Relaxed structures: In3AsS3

Biaxial strain was applied to In3AsS3 in the (010) plane. Positive strain is tensile. Indices refer to the conventional cell of the ordered crystal (Cm). The atoms and the rest of the lattice relaxed, so that the only stress is the imposed one.

In3AsS3 (Cm), relaxed in PBEsol (GPAW):
{"group": "Cm", "cell": {"a": 13.638, "b": 4.042, "c": 7.062, "beta": 100.95}, "sites": [["As", "2a", 0.4191, 0, 0.8086], ["In", "2a", 0.0047, 0, 0.004], ["In", "2a", 0.2241, 0, 0.7669], ["In", "2a", 0.4881, 0, 0.4924], ["S", "2a", 0.1739, 0.5, 0.5499], ["S", "2a", 0.1837, 0, 0.0831], ["S", "2a", 0.4238, 0.5, 0.2976]]}

In3AsS3 (Cm), -0.75% biaxial strain in the (010) plane, relaxed in HSE06 (VASP):
{"group": "Cm", "cell": {"a": 13.71, "b": 4.092, "c": 7.104, "beta": 100.11}, "sites": [["As", "2a", 0.4187, 0, 0.8092], ["In", "2a", 0.0018, 0, 0.0008], ["In", "2a", 0.2247, 0, 0.7643], ["In", "2a", 0.4898, 0, 0.4946], ["S", "2a", 0.1741, 0.5, 0.5548], ["S", "2a", 0.1791, 0, 0.0743], ["S", "2a", 0.4292, 0.5, 0.3047]]}

In3AsS3 (Cm), -0.75% biaxial strain in the (010) plane, relaxed in PBEsol (GPAW):
{"group": "Cm", "cell": {"a": 13.537, "b": 4.054, "c": 7.007, "beta": 100.99}, "sites": [["As", "2a", 0.4198, 0, 0.8099], ["In", "2a", 0.0049, 0, 0.0055], ["In", "2a", 0.224, 0, 0.7657], ["In", "2a", 0.4876, 0, 0.4908], ["S", "2a", 0.1746, 0.5, 0.5472], ["S", "2a", 0.185, 0, 0.0857], ["S", "2a", 0.4215, 0.5, 0.2977]]}

In3AsS3 (Cm), -0.75% biaxial strain in the (010) plane, relaxed in r2SCAN (VASP):
{"group": "Cm", "cell": {"a": 13.659, "b": 4.093, "c": 7.076, "beta": 100.69}, "sites": [["As", "2a", 0.4195, 0, 0.8095], ["In", "2a", 0.0034, 0, 0.0029], ["In", "2a", 0.2249, 0, 0.7653], ["In", "2a", 0.4881, 0, 0.4924], ["S", "2a", 0.1739, 0.5, 0.5517], ["S", "2a", 0.1822, 0, 0.0797], ["S", "2a", 0.4254, 0.5, 0.301]]}

In3AsS3 (Cm), -1.5% biaxial strain in the (010) plane, relaxed in HSE06 (VASP):
{"group": "Cm", "cell": {"a": 13.606, "b": 4.105, "c": 7.051, "beta": 100.11}, "sites": [["As", "2a", 0.4194, 0, 0.8104], ["In", "2a", 0.0018, 0, 0.002], ["In", "2a", 0.2247, 0, 0.763], ["In", "2a", 0.4894, 0, 0.4931], ["S", "2a", 0.1748, 0.5, 0.5523], ["S", "2a", 0.1803, 0, 0.0766], ["S", "2a", 0.427, 0.5, 0.3051]]}

In3AsS3 (Cm), -1.5% biaxial strain in the (010) plane, relaxed in PBEsol (GPAW):
{"group": "Cm", "cell": {"a": 13.435, "b": 4.067, "c": 6.954, "beta": 100.99}, "sites": [["As", "2a", 0.4205, 0, 0.811], ["In", "2a", 0.0049, 0, 0.0068], ["In", "2a", 0.2239, 0, 0.7646], ["In", "2a", 0.4873, 0, 0.489], ["S", "2a", 0.1754, 0.5, 0.5448], ["S", "2a", 0.1862, 0, 0.0883], ["S", "2a", 0.4192, 0.5, 0.2979]]}

In3AsS3 (Cm), -1.5% biaxial strain in the (010) plane, relaxed in r2SCAN (VASP):
{"group": "Cm", "cell": {"a": 13.555, "b": 4.107, "c": 7.022, "beta": 100.69}, "sites": [["As", "2a", 0.4202, 0, 0.8107], ["In", "2a", 0.0034, 0, 0.0041], ["In", "2a", 0.2248, 0, 0.7641], ["In", "2a", 0.4877, 0, 0.4909], ["S", "2a", 0.1747, 0.5, 0.5494], ["S", "2a", 0.1833, 0, 0.0821], ["S", "2a", 0.4233, 0.5, 0.3013]]}

In3AsS3 (Cm), -2.25% biaxial strain in the (010) plane, relaxed in HSE06 (VASP):
{"group": "Cm", "cell": {"a": 13.502, "b": 4.118, "c": 6.997, "beta": 100.11}, "sites": [["As", "2a", 0.42, 0, 0.8115], ["In", "2a", 0.0019, 0, 0.003], ["In", "2a", 0.2245, 0, 0.762], ["In", "2a", 0.4891, 0, 0.4915], ["S", "2a", 0.1755, 0.5, 0.5501], ["S", "2a", 0.1814, 0, 0.0791], ["S", "2a", 0.4249, 0.5, 0.3053]]}

In3AsS3 (Cm), -2.25% biaxial strain in the (010) plane, relaxed in PBEsol (GPAW):
{"group": "Cm", "cell": {"a": 13.333, "b": 4.082, "c": 6.901, "beta": 100.99}, "sites": [["As", "2a", 0.4213, 0, 0.8121], ["In", "2a", 0.0049, 0, 0.0081], ["In", "2a", 0.2237, 0, 0.7636], ["In", "2a", 0.4869, 0, 0.4872], ["S", "2a", 0.1762, 0.5, 0.5424], ["S", "2a", 0.1874, 0, 0.0909], ["S", "2a", 0.417, 0.5, 0.2982]]}

In3AsS3 (Cm), -2.25% biaxial strain in the (010) plane, relaxed in r2SCAN (VASP):
{"group": "Cm", "cell": {"a": 13.452, "b": 4.122, "c": 6.969, "beta": 100.69}, "sites": [["As", "2a", 0.4209, 0, 0.8118], ["In", "2a", 0.0034, 0, 0.0052], ["In", "2a", 0.2246, 0, 0.763], ["In", "2a", 0.4874, 0, 0.4892], ["S", "2a", 0.1754, 0.5, 0.5471], ["S", "2a", 0.1845, 0, 0.0845], ["S", "2a", 0.4212, 0.5, 0.3017]]}

In3AsS3 (Cm), -2.25% biaxial strain in the (010) plane, other dimensions held, relaxed in HSE06 (VASP):
{"group": "Cm", "cell": {"a": 13.502, "b": 4.08, "c": 6.997, "beta": 100.11}, "sites": [["As", "2a", 0.42, 0, 0.8107], ["In", "2a", 0.0027, 0, 0.0036], ["In", "2a", 0.2247, 0, 0.7634], ["In", "2a", 0.4888, 0, 0.4912], ["S", "2a", 0.1753, 0.5, 0.5495], ["S", "2a", 0.1821, 0, 0.0808], ["S", "2a", 0.4239, 0.5, 0.3034]]}

In3AsS3 (Cm), -2.25% biaxial strain in the (010) plane, other dimensions held, relaxed in PBEsol (GPAW):
{"group": "Cm", "cell": {"a": 13.333, "b": 4.042, "c": 6.901, "beta": 100.99}, "sites": [["As", "2a", 0.4212, 0, 0.8114], ["In", "2a", 0.0058, 0, 0.009], ["In", "2a", 0.2238, 0, 0.7649], ["In", "2a", 0.4866, 0, 0.4869], ["S", "2a", 0.1759, 0.5, 0.5416], ["S", "2a", 0.1882, 0, 0.0926], ["S", "2a", 0.4159, 0.5, 0.2962]]}

In3AsS3 (Cm), -2.25% biaxial strain in the (010) plane, other dimensions held, relaxed in r2SCAN (VASP):
{"group": "Cm", "cell": {"a": 13.452, "b": 4.08, "c": 6.969, "beta": 100.69}, "sites": [["As", "2a", 0.4209, 0, 0.811], ["In", "2a", 0.0044, 0, 0.006], ["In", "2a", 0.2248, 0, 0.7644], ["In", "2a", 0.487, 0, 0.4889], ["S", "2a", 0.1751, 0.5, 0.5464], ["S", "2a", 0.1852, 0, 0.0863], ["S", "2a", 0.4201, 0.5, 0.2995]]}
